Relaxed structures: P41212 SiO2(100) on I23 Bi12SiO20(110)

2 cells of SiO2(100) on 1 of Bi12SiO20(110), with [01-1] along [1-1-1]; the film is strained by +3.9% and +1.6% in the plane and −0.4% along its normal. The learned potential PET-MAD placed the film on the substrate, for up to three pairs of terminations. DFT then relaxed up to 6 Å on each side of the interface, with the rest of the substrate held and the rest of the film rigid, and the same atoms of each slab alone.

The interface (36 Bi, 124 O and 35 Si atoms), relaxed in r2SCAN+rVV10:
195
Lattice="8.7209 0 0 -2.907 8.2222 0 0 0 53.76" pbc="T T F"
Bi 3.47 3.193 6.61
O 1.594 1.888 6.904
O 2.06 4.567 7.209
O 1.916 7.924 7.293
O -1.049 3.575 7.428
Bi 2.667 0.115 7.761
Bi 6.585 5.397 7.805
O 4.858 4.258 7.955
O 3.645 1.928 8.4
Bi 0.708 3.273 8.416
Bi 2.714 6.467 8.531
O 5.262 7.287 8.669
Bi 5.87 1.79 8.895
O 0.634 5.914 9.052
O 1.657 0.064 9.821
O 8.099 1.466 9.931
O 6.916 5.017 9.89
Si 5.796 8.161 9.923
O 2.391 8.221 9.991
O 5.286 2.652 10.764
Bi -0.099 6.056 10.986
Bi 5.056 4.82 11.06
Bi 2.805 1.995 11.293
O 5.399 7.436 11.343
O 0.613 4.079 11.56
O 2.278 6.166 11.807
Bi 2.863 8.155 12.103
Bi -0.752 2.686 12.309
O 3.639 0.459 12.456
O 6.441 4.747 12.644
O 1.147 1.623 12.748
O 3.534 3.505 12.695
Bi -1.986 7.75 13.449
Bi 2.155 4.822 13.547
O 4.054 5.734 14.248
O 7.941 0.389 14.301
O -0.579 3.543 14.352
O 2.127 7.695 14.54
Bi 5.69 4.297 14.687
Bi 3.827 1.306 14.894
O 2.127 0.138 15.213
O 6.546 6.062 15.402
O 2.357 3.333 15.711
Bi 3.828 7.388 15.712
Bi -0.044 2.27 15.918
Bi -0.044 6.019 16.034
O 6.546 1.701 16.197
O 4.054 0.866 17.058
O -0.535 4.111 17.058
Si 2.907 4.111 17.058
O 4.557 4.111 17.058
O 2.357 5.667 17.058
O -0.579 6.739 17.92
Bi 5.69 1.965 18.083
Bi 2.155 0.715 18.199
O 2.357 3.333 18.406
Bi 5.69 6.071 18.405
O 3.534 8.193 18.715
O -0.579 2.051 18.903
Bi -0.044 4.044 19.223
Bi 2.155 6.797 19.429
O 6.546 4.57 19.577
O 3.534 0.635 19.765
O -2.28 7.616 19.816
O 4.054 5.734 19.869
Bi 3.828 3.639 20.57
Bi 7.969 0.711 20.668
O 1.147 1.623 21.369
O 2.127 4.5 21.422
O 2.328 7.654 21.473
O -0.78 3.584 21.661
Bi 2.783 0.186 21.808
Bi 6.734 5.417 22.014
O 5.042 4.259 22.301
O 3.6 1.941 22.575
O 5.357 7.479 22.63
Bi 0.941 3.295 22.807
Bi 2.865 6.384 23.04
Bi 5.684 2.002 23.312
O 0.733 5.84 23.344
Si 5.786 8.121 24.071
O -0.477 1.465 24.199
O -1.284 8.061 24.215
O 2.422 8.171 24.203
O 6.848 5.103 24.333
O 5.127 2.7 25.152
Bi -0.205 6.235 25.199
O 5.02 7.212 25.2
Bi 2.756 1.728 25.584
Bi 5.233 5.111 25.828
O 0.602 4.048 25.951
O 2.734 5.835 26.068
O 3.667 0.075 26.399
Bi 2.862 7.979 26.382
Bi -0.596 2.367 26.503
O 1.136 1.394 26.924
O 3.432 3.086 27.371
O 6.491 6.111 27.357
Bi 1.792 4.704 27.678
O 2.2 6.982 28.413
O -0.55 3.413 28.455
Si 4.008 2.515 28.797
O 5.615 2.742 28.834
Si -1.892 6.387 28.91
O -0.31 6.757 29.045
O 3.704 0.974 29.112
Si 1.039 7.609 29.34
Si 6.928 3.504 29.465
O 5.962 7.52 29.708
O 3.17 3.452 29.828
O 6.52 5.036 29.763
O 7.283 2.825 30.883
O 1.473 7.396 30.894
Si 2.695 3.758 31.349
Si 5.652 7.802 31.281
O 1.1 3.539 31.5
O 4.054 7.699 31.534
O 3.025 5.309 31.574
O 0.334 1.067 31.67
Si -0.169 2.582 31.845
Si 2.698 6.869 31.807
O -2.225 6.813 32.243
O 3.584 2.792 32.275
O -0.682 2.878 33.344
O 2.226 7.034 33.338
Si 3.918 2.338 33.787
Si -1.896 6.449 33.787
O 3.477 0.794 33.971
O 6.384 4.905 33.971
O 5.502 2.446 34.094
O -0.312 6.558 34.094
Si 6.813 3.375 34.276
Si 0.999 7.486 34.276
O 3.035 3.302 34.736
O 5.942 7.413 34.736
O 7.355 3.238 35.791
O 1.541 7.349 35.791
Si 2.731 3.763 36.252
Si 5.638 7.874 36.252
O 0.262 1.196 36.439
O 3.169 5.307 36.439
O 1.147 3.652 36.559
O 4.054 7.763 36.559
Si -0.165 2.725 36.743
Si 2.742 6.836 36.743
O 3.613 2.798 37.202
O -2.201 6.909 37.202
O -0.707 2.863 38.256
O 2.2 6.974 38.256
Si 3.918 2.338 38.718
Si -1.896 6.449 38.718
O 3.477 0.794 38.903
O 6.384 4.905 38.903
O 5.502 2.446 39.026
O -0.312 6.558 39.026
Si 6.813 3.375 39.208
Si 0.999 7.486 39.208
O 3.035 3.302 39.668
O 5.942 7.413 39.668
O 7.355 3.238 40.722
O 1.541 7.349 40.722
Si 2.731 3.763 41.184
Si 5.638 7.874 41.184
O 0.262 1.196 41.371
O 3.169 5.307 41.371
O 1.147 3.652 41.491
O 4.054 7.763 41.491
Si -0.165 2.725 41.675
Si 2.742 6.836 41.675
O 3.613 2.798 42.134
O -2.201 6.909 42.134
O -0.672 2.886 43.214
O 2.235 6.997 43.214
Si 3.926 2.378 43.658
Si -1.888 6.489 43.658
O 3.501 0.826 43.867
O 5.524 2.458 43.902
O 6.408 4.937 43.867
O -0.289 6.569 43.902
Si 6.796 3.403 44.112
Si 0.982 7.514 44.112
O 3.084 3.381 44.583
O 5.991 7.492 44.583
O 7.372 3.177 45.642
O 1.559 7.288 45.642
Si 0.069 2.643 46.076
Si 2.976 6.755 46.076
Si 2.911 3.598 46.215
Si 5.817 7.709 46.215
O 1.202 3.69 46.297
O 4.108 7.801 46.297
O 0.319 1.143 46.379
O 3.226 5.254 46.379
O 3.634 2.642 47.148
O -2.18 6.753 47.148

The strained slab of P41212 SiO2(100) alone (64 O and 32 Si atoms), relaxed in r2SCAN+rVV10:
96
Lattice="8.7209 0 0 -2.907 8.2222 0 0 0 32" pbc="T T F"
O -0.462 2.88 6.704
O 2.448 6.97 6.707
O 5.594 2.443 7.344
O -0.219 6.557 7.347
O 3.515 0.731 7.41
O 6.415 4.847 7.415
Si 7.054 3.269 7.545
Si 1.245 7.374 7.545
Si 4.097 2.159 7.599
Si -1.718 6.272 7.601
O 3.113 3.29 8.079
O 6.024 7.407 8.081
O 7.242 3.186 9.194
O 1.43 7.305 9.196
Si 2.684 3.762 9.595
Si 5.593 7.874 9.598
O 0.223 1.171 9.822
O 1.109 3.611 9.846
O 3.126 5.281 9.818
O 4.017 7.721 9.842
Si -0.221 2.708 10.068
Si 2.687 6.819 10.068
O 3.587 2.771 10.516
O -2.227 6.88 10.516
O -0.689 2.869 11.61
O 2.221 6.983 11.61
Si 3.918 2.338 12.046
Si -1.896 6.449 12.046
O 3.477 0.794 12.23
O 6.384 4.905 12.23
O 5.502 2.446 12.353
O -0.312 6.558 12.353
Si 6.813 3.375 12.535
Si 0.999 7.486 12.535
O 3.035 3.302 12.995
O 5.942 7.413 12.995
O 7.355 3.238 14.05
O 1.541 7.349 14.05
Si 2.731 3.763 14.511
Si 5.638 7.874 14.511
O 0.262 1.196 14.698
O 3.169 5.307 14.698
O 1.147 3.652 14.818
O 4.054 7.763 14.818
Si -0.165 2.725 15.002
Si 2.742 6.836 15.002
O 3.613 2.798 15.461
O -2.201 6.909 15.461
O -0.707 2.863 16.515
O 2.2 6.974 16.515
Si 3.918 2.338 16.977
Si -1.896 6.449 16.977
O 3.477 0.794 17.162
O 6.384 4.905 17.162
O 5.502 2.446 17.284
O -0.312 6.558 17.284
Si 6.813 3.375 17.467
Si 0.999 7.486 17.467
O 3.035 3.302 17.927
O 5.942 7.413 17.927
O 7.355 3.238 18.981
O 1.541 7.349 18.981
Si 2.731 3.763 19.443
Si 5.638 7.874 19.443
O 0.262 1.196 19.63
O 3.169 5.307 19.63
O 1.147 3.652 19.75
O 4.054 7.763 19.75
Si -0.165 2.725 19.933
Si 2.742 6.836 19.933
O 3.613 2.798 20.393
O -2.201 6.909 20.393
O -0.672 2.886 21.473
O 2.234 6.997 21.473
Si 3.926 2.378 21.917
Si -1.888 6.489 21.917
O 3.501 0.826 22.125
O 6.407 4.937 22.125
O 5.524 2.458 22.161
O -0.29 6.569 22.161
Si 6.795 3.403 22.371
Si 0.981 7.514 22.371
O 3.083 3.381 22.842
O 5.99 7.492 22.842
O 7.372 3.177 23.901
O 1.559 7.288 23.901
Si 0.069 2.643 24.334
Si 2.976 6.755 24.334
Si 2.91 3.598 24.474
Si 5.817 7.709 24.474
O 0.319 1.143 24.637
O 1.201 3.69 24.556
O 3.226 5.254 24.637
O 4.108 7.801 24.556
O 3.634 2.642 25.407
O -2.18 6.753 25.407

The interface (36 Bi, 124 O and 35 Si atoms), relaxed in r2SCAN+rVV10:
195
Lattice="8.7209 0 0 -2.907 8.2222 0 0 0 56" pbc="T T F"
Bi 3.47 3.193 7.194
O 1.594 1.888 7.487
O 2.06 4.567 7.793
O 1.916 7.924 7.877
O -1.049 3.575 8.012
Bi 2.667 0.115 8.345
Bi 6.585 5.397 8.389
O 4.858 4.258 8.538
O 3.645 1.928 8.984
Bi 0.708 3.273 9
Bi 2.714 6.467 9.115
O 5.262 7.287 9.252
Bi 5.87 1.79 9.479
O 0.634 5.914 9.636
O 1.657 0.064 10.405
O 8.099 1.466 10.514
O 6.916 5.017 10.474
Si 5.796 8.161 10.507
O 2.391 8.221 10.574
O 5.286 2.652 11.348
Bi 5.056 4.82 11.644
Bi -0.099 6.056 11.569
Bi 2.805 1.995 11.877
O 5.399 7.436 11.927
O 0.613 4.079 12.143
O 2.278 6.166 12.391
Bi 2.863 8.155 12.686
Bi -0.752 2.686 12.892
O 3.639 0.459 13.04
O 6.441 4.747 13.228
O 1.147 1.623 13.332
O 3.534 3.505 13.279
Bi -1.986 7.75 14.033
Bi 2.155 4.822 14.131
O 4.054 5.734 14.832
O 7.941 0.389 14.885
O -0.579 3.543 14.936
O 2.127 7.695 15.124
Bi 5.69 4.297 15.271
Bi 3.827 1.306 15.477
O 2.127 0.138 15.797
O 6.546 6.062 15.986
O 2.357 3.333 16.295
Bi 3.828 7.388 16.296
Bi -0.044 2.27 16.502
Bi -0.044 6.019 16.618
O 6.546 1.701 16.78
O 4.054 0.866 17.642
O -0.535 4.111 17.642
Si 2.907 4.111 17.642
O 4.557 4.111 17.642
O 2.357 5.667 17.642
O -0.579 6.739 18.504
Bi 5.69 1.965 18.666
Bi 2.155 0.715 18.782
O 2.357 3.333 18.989
Bi 5.69 6.071 18.989
O 3.534 8.193 19.299
O -0.579 2.051 19.487
Bi -0.044 4.044 19.807
Bi 2.155 6.797 20.013
O 6.546 4.57 20.16
O 3.534 0.635 20.349
O -2.28 7.616 20.4
O 4.054 5.734 20.452
Bi 3.828 3.639 21.154
Bi 7.969 0.711 21.251
O 1.147 1.623 21.953
O 2.127 4.5 22.005
O 2.328 7.654 22.056
O -0.78 3.584 22.244
Bi 2.783 0.186 22.392
Bi 6.734 5.417 22.598
O 5.06 4.192 22.856
O 3.671 1.914 23.197
Bi 0.919 3.415 23.409
O 5.108 7.677 23.391
Bi 2.938 6.415 23.643
Bi 5.774 2.048 23.769
O 0.796 5.802 23.89
O -1.71 4.889 24.663
O 5.364 0.007 24.758
O -1.391 8.01 24.768
Si 5.689 8.05 24.876
O 8.176 1.376 25.35
O 5.085 2.628 25.613
Bi -0.309 6.213 25.7
Bi 3.034 2.099 25.993
O 5.027 7.03 25.967
O 2.106 6.137 26.618
O 0.442 3.812 26.747
Bi 5.367 4.798 26.882
Bi 2.764 8.087 26.851
O 3.624 0.408 26.984
O 3.472 3.839 27.212
Bi -0.411 2.079 27.479
O 6.172 2.964 28.242
Bi 1.736 4.779 28.226
O -0.394 5.909 28.29
O 1.609 2.235 28.589
O 4.776 5.917 28.681
O 4.067 1.737 29.556
Si 5.431 2.615 29.657
Si -0.62 6.575 29.719
Si 2.466 1.521 29.779
O -0.809 8.179 29.779
Si 5.272 5.555 30.167
O 5.059 3.968 30.449
O 6.527 1.759 30.511
O -1.901 5.924 30.466
O 0.759 6.211 30.546
O 2.038 2.157 31.225
O 4.358 6.303 31.254
Si 7.018 1.843 32.056
O -0.394 2.792 32.134
Si 1.147 6.022 32.103
Si 1.206 2.918 32.388
O 1.611 4.491 32.358
O 7.419 0.362 32.546
O 2.286 7.082 32.535
Si 3.902 7.094 32.562
O 5.783 2.384 32.944
O -0.173 6.403 32.925
O 1.525 2.327 33.861
O 4.369 6.428 33.94
Si 5.206 2.448 34.454
Si -0.607 6.559 34.454
O 3.897 1.518 34.638
O -1.916 5.629 34.638
O 4.781 3.978 34.761
O -1.033 8.089 34.761
Si 2.312 1.412 34.943
Si 5.219 5.524 34.943
O 6.41 1.937 35.403
O 0.596 6.048 35.403
O 2.003 1.878 36.458
O 4.91 5.989 36.458
Si 6.945 1.804 36.919
Si 1.131 5.915 36.919
O -0.466 2.732 37.106
O 2.441 6.843 37.106
O 7.369 0.275 37.226
O 1.555 4.386 37.226
Si 1.119 2.839 37.41
Si 4.026 6.95 37.41
O 5.742 2.315 37.869
O -0.072 6.426 37.869
O 1.429 2.374 38.923
O 4.336 6.485 38.923
Si 5.206 2.448 39.385
Si -0.607 6.559 39.385
O 3.897 1.518 39.57
O -1.916 5.629 39.57
O 4.781 3.978 39.693
O -1.033 8.089 39.693
Si 2.312 1.412 39.875
Si 5.219 5.524 39.875
O 6.41 1.937 40.335
O 0.596 6.048 40.335
O 2.003 1.878 41.39
O 4.91 5.989 41.39
Si 6.945 1.804 41.851
Si 1.131 5.915 41.851
O -0.466 2.732 42.038
O 2.441 6.843 42.038
O 7.369 0.275 42.158
O 1.555 4.386 42.158
Si 1.119 2.839 42.342
Si 4.026 6.95 42.342
O 5.742 2.315 42.801
O -0.072 6.426 42.801
O 1.367 2.388 43.875
O 4.274 6.499 43.875
Si 5.054 2.452 44.241
Si -0.76 6.563 44.241
O 3.803 1.456 44.309
O 6.71 5.567 44.309
O 4.636 3.971 44.544
O -1.178 8.083 44.544
Si 2.256 1.38 44.782
Si 5.163 5.491 44.782
O 6.127 1.95 45.377
O 0.313 6.061 45.377
Si 7.373 1.604 46.258
O 2.128 1.781 46.32
Si 1.56 5.715 46.258
O 5.035 5.892 46.32
O -0.294 2.733 46.443
O 2.613 6.845 46.443
O 7.561 0.173 46.803
O 1.748 4.284 46.803
Si 1.216 2.741 47.299
Si 4.123 6.852 47.299
O 1.081 2.502 48.785
O 3.987 6.613 48.785

The strained slab of P41212 SiO2(100) alone (64 O and 32 Si atoms), relaxed in r2SCAN+rVV10:
96
Lattice="8.7209 0 0 -2.907 8.2222 0 0 0 34.56" pbc="T T F"
O 5.238 2.332 7.027
O 2.372 0.103 8.05
Si 5.258 2.354 8.541
O -1.862 6.035 8.743
Si -0.614 7.049 9.07
O 5.086 3.976 9.177
Si 5.554 5.417 9.346
Si 2.556 1.122 9.378
O 4.046 1.657 9.442
O 6.604 1.901 9.398
O 0.647 6.077 9.38
O 1.526 2.259 9.867
O 4.719 6.386 10.23
O -0.748 8.062 10.366
Si 6.966 1.925 10.948
Si 1.18 5.928 10.919
O 1.703 4.437 11.218
O 2.369 6.995 11.188
Si 1.078 2.941 11.269
O -0.54 2.953 11.269
O 7.371 0.434 11.461
Si 3.944 7.148 11.455
O 5.692 2.405 11.816
O -0.082 6.202 11.874
O 1.549 2.27 12.673
O 4.346 6.442 12.832
Si 5.197 2.447 13.339
Si -0.617 6.559 13.339
O 3.888 1.517 13.523
O -1.926 5.628 13.523
O 4.771 3.977 13.646
O -1.042 8.088 13.646
Si 2.303 1.411 13.829
Si 5.21 5.523 13.829
O 6.4 1.936 14.289
O 0.586 6.048 14.289
O 1.993 1.877 15.343
O 4.9 5.988 15.343
Si 6.936 1.803 15.805
Si 1.122 5.914 15.805
O -0.475 2.731 15.991
O 2.432 6.843 15.991
O 7.359 0.274 16.112
O 1.545 4.385 16.112
Si 1.109 2.838 16.295
Si 4.016 6.949 16.295
O 5.733 2.314 16.754
O -0.081 6.425 16.754
O 1.42 2.373 17.809
O 4.327 6.484 17.809
Si 5.197 2.447 18.27
Si -0.617 6.559 18.27
O 3.888 1.517 18.455
O -1.926 5.628 18.455
O 4.771 3.977 18.578
O -1.042 8.088 18.578
Si 2.303 1.411 18.76
Si 5.21 5.523 18.76
O 6.4 1.936 19.22
O 0.586 6.048 19.22
O 1.993 1.877 20.275
O 4.9 5.988 20.275
Si 6.936 1.803 20.736
Si 1.122 5.914 20.736
O -0.475 2.731 20.923
O 2.432 6.843 20.923
O 7.359 0.274 21.043
O 1.545 4.385 21.043
Si 1.109 2.838 21.227
Si 4.016 6.949 21.227
O 5.733 2.314 21.686
O -0.081 6.425 21.686
O 1.358 2.387 22.76
O 4.264 6.498 22.76
Si 5.045 2.451 23.126
Si -0.769 6.562 23.126
O 3.794 1.455 23.195
O 6.701 5.566 23.195
O 4.627 3.97 23.43
O -1.187 8.082 23.43
Si 2.247 1.379 23.667
Si 5.154 5.49 23.667
O 6.117 1.949 24.262
O 0.303 6.06 24.262
Si 7.364 1.603 25.143
Si 1.55 5.714 25.143
O 2.119 1.78 25.205
O 5.026 5.891 25.205
O -0.304 2.732 25.328
O 2.603 6.844 25.328
O 7.552 0.172 25.688
O 1.738 4.283 25.688
Si 1.207 2.74 26.184
Si 4.114 6.851 26.184
O 1.071 2.501 27.67
O 3.978 6.612 27.67
